Relaxed point defects in Cu2In2SeS3 (C2)

Each is one defect in a periodic cell, named by the atoms that it adds and removes. Nearby atoms may have rearranged, and its site needn't be the most stable one. Unless it was free, the lattice is the bulk crystal's, which may come from another functional.

Cr in place of one In atom (CrCu12In11S18Se6, atomic moments summing to 2.5 μB), loosely relaxed in r2SCAN:
48
Lattice="-3.8115 8.3863 -5.008 3.8115 8.3863 5.008 4.9406 0 -10.0207" pbc="T T T"
Cu 1.718 8.425 -12.985
S 2.478 6.925 -11.396
Se 4.931 4.327 -10.022
Se 4.912 15.503 -9.99
In 3.018 2.692 -9.382
In 3.006 8.313 -9.365
In 3.005 13.817 -9.416
S 1.119 9.797 -8.667
Cu 5.616 5.548 -7.993
Cu -0.621 8.408 -8.019
Cu 5.648 11.174 -8.047
S 3.7 1.296 -7.454
S 3.707 6.769 -7.524
S 3.731 12.338 -7.531
Cu 1.838 5.535 -6.964
Cu 1.806 11.193 -7
S 6.142 4.029 -6.371
S 0.036 6.897 -6.4
S 6.296 9.71 -6.4
S -0.002 12.523 -6.397
In 4.375 8.283 -5.66
In 4.374 13.865 -5.665
Cr 4.436 2.584 -5.647
Se 2.641 4.204 -5.074
Se 2.466 9.913 -5
Se 2.475 15.503 -4.999
In 0.645 2.7 -4.404
In 0.56 8.276 -4.375
In 0.565 13.867 -4.367
S 4.959 6.937 -3.634
S -1.373 9.696 -3.64
S 4.913 12.514 -3.632
Cu 3.147 5.564 -3.091
Cu 3.11 11.183 -2.994
S 1.25 1.164 -2.514
S 1.255 6.738 -2.534
S 1.186 12.35 -2.48
Cu -0.669 5.592 -2.007
Cu 5.652 8.413 -1.999
Cu -0.753 11.195 -1.991
S 3.812 9.7 -1.383
In 1.893 2.692 -0.648
In 1.896 8.255 -0.644
In 1.901 13.888 -0.633
Se 0.001 9.909 -0.023
S 2.455 6.902 1.391
S 2.514 12.502 1.356
Cu 3.16 8.371 3.009
